Relaxed structures: Fm-3m Pt(111) on Fm-3m SrTe(100)

10 cells of Pt(111) on 3 of SrTe(100), with [1-21] along [011]; the film is strained by +1.8% and −2.0% in the plane and +0.3% along its normal. The learned potential PET-MAD placed the film on the substrate, for up to three pairs of terminations. DFT then relaxed up to 6 Å on each side of the interface, with the rest of the substrate held and the rest of the film rigid, and the same atoms of each slab alone.

The interface (Pt60Sr18Te18), relaxed in r2SCAN+rVV10:
96
Lattice="4.723 0 0 0 14.169 0 0 0 44.8" pbc="T T F"
Te 0.004 0.004 7.075
Te 0.004 4.727 7.075
Te 0.004 9.45 7.075
Sr 2.368 2.364 7.201
Sr 2.368 7.087 7.201
Sr 2.368 11.81 7.201
Sr 0.007 0.005 10.417
Sr 0.007 4.728 10.417
Sr 0.007 9.45 10.417
Te 2.365 2.365 10.46
Te 2.365 7.089 10.46
Te 2.365 11.812 10.46
Te 0 0 13.767
Sr 2.361 2.361 13.767
Te 0 4.723 13.767
Sr 2.361 7.085 13.767
Te 0 9.446 13.767
Sr 2.361 11.807 13.767
Sr 0 0 17.107
Te 2.361 2.361 17.107
Sr 0 4.723 17.107
Te 2.361 7.085 17.107
Sr 0 9.446 17.107
Te 2.361 11.807 17.107
Sr 2.359 2.353 20.449
Te 4.708 4.702 20.41
Sr 2.339 7.075 20.423
Te 4.708 9.448 20.407
Sr 2.358 11.798 20.448
Te 0.003 14.161 20.409
Sr 0.01 4.731 23.727
Te 2.358 7.066 23.727
Sr 0.01 9.4 23.723
Sr 0.046 14.148 23.704
Te 2.392 2.34 23.878
Te 2.397 11.785 23.87
Pt 1.386 7.034 26.224
Pt 1.385 1.364 26.262
Pt 3.755 2.807 26.276
Pt 3.751 11.259 26.277
Pt 1.382 12.704 26.257
Pt 1.375 4.234 26.42
Pt 3.725 5.626 26.447
Pt 3.724 8.441 26.435
Pt 1.372 9.835 26.422
Pt 3.725 14.118 26.474
Pt 0.588 2.763 28.624
Pt 0.588 11.299 28.623
Pt 0.668 14.115 28.603
Pt 2.975 1.378 28.671
Pt 2.985 4.186 28.694
Pt 0.629 5.63 28.669
Pt 2.966 7.033 28.713
Pt 0.625 8.431 28.668
Pt 2.985 9.874 28.691
Pt 2.974 12.683 28.67
Pt 4.573 1.352 30.91
Pt 2.203 2.768 30.907
Pt 4.575 4.181 30.93
Pt 2.212 5.603 30.935
Pt 4.582 7.028 30.929
Pt 2.211 8.454 30.933
Pt 4.574 9.876 30.93
Pt 2.202 11.288 30.907
Pt 4.573 12.703 30.909
Pt 2.203 14.112 30.924
Pt 1.437 1.36 33.166
Pt 3.798 2.777 33.166
Pt 1.437 4.194 33.166
Pt 3.798 5.611 33.166
Pt 1.437 7.028 33.166
Pt 3.798 8.445 33.166
Pt 1.437 9.861 33.166
Pt 3.798 11.278 33.166
Pt 1.437 12.695 33.166
Pt 3.798 14.112 33.166
Pt 3.024 1.36 35.419
Pt 0.663 2.777 35.419
Pt 3.024 4.194 35.419
Pt 0.663 5.611 35.419
Pt 3.024 7.028 35.419
Pt 0.663 8.445 35.419
Pt 3.024 9.862 35.419
Pt 0.663 11.278 35.419
Pt 3.024 12.695 35.419
Pt 0.663 14.112 35.419
Pt 4.608 1.363 37.711
Pt 2.247 2.78 37.711
Pt 4.608 4.197 37.711
Pt 2.247 5.614 37.711
Pt 4.608 7.031 37.711
Pt 2.247 8.448 37.711
Pt 4.608 9.864 37.711
Pt 2.247 11.281 37.711
Pt 4.608 12.698 37.711
Pt 2.247 14.115 37.711

The strained slab of Fm-3m Pt(111) alone (Pt60), relaxed in r2SCAN+rVV10:
60
Lattice="4.723 0 0 0 14.169 0 0 0 25.6" pbc="T T F"
Pt 1.336 1.361 7.164
Pt 3.698 2.778 7.164
Pt 1.336 4.195 7.165
Pt 3.698 5.612 7.165
Pt 1.336 7.029 7.164
Pt 3.698 8.447 7.164
Pt 1.336 9.864 7.164
Pt 3.698 11.28 7.164
Pt 1.336 12.697 7.163
Pt 3.698 14.113 7.163
Pt 2.953 1.356 9.439
Pt 0.592 2.773 9.439
Pt 2.954 4.19 9.439
Pt 0.593 5.607 9.44
Pt 2.954 7.024 9.439
Pt 0.592 8.441 9.439
Pt 2.953 9.858 9.439
Pt 0.592 11.275 9.439
Pt 2.953 12.692 9.439
Pt 0.592 14.108 9.439
Pt 4.571 1.353 11.684
Pt 2.209 2.77 11.684
Pt 4.571 4.187 11.684
Pt 2.209 5.604 11.684
Pt 4.571 7.02 11.684
Pt 2.209 8.437 11.684
Pt 4.571 9.854 11.684
Pt 2.209 11.271 11.684
Pt 4.57 12.688 11.684
Pt 2.209 14.105 11.683
Pt 1.45 1.351 13.926
Pt 3.811 2.768 13.926
Pt 1.45 4.185 13.926
Pt 3.811 5.602 13.926
Pt 1.45 7.019 13.926
Pt 3.811 8.436 13.926
Pt 1.45 9.852 13.926
Pt 3.811 11.269 13.926
Pt 1.45 12.686 13.926
Pt 3.811 14.103 13.926
Pt 3.037 1.351 16.179
Pt 0.676 2.768 16.179
Pt 3.037 4.185 16.179
Pt 0.676 5.602 16.179
Pt 3.037 7.019 16.179
Pt 0.676 8.436 16.179
Pt 3.037 9.853 16.179
Pt 0.676 11.27 16.179
Pt 3.037 12.686 16.179
Pt 0.676 14.103 16.179
Pt 4.621 1.354 18.471
Pt 2.26 2.771 18.471
Pt 4.621 4.188 18.471
Pt 2.26 5.605 18.471
Pt 4.621 7.022 18.471
Pt 2.26 8.439 18.471
Pt 4.621 9.855 18.471
Pt 2.26 11.272 18.471
Pt 4.621 12.689 18.471
Pt 2.26 14.106 18.471
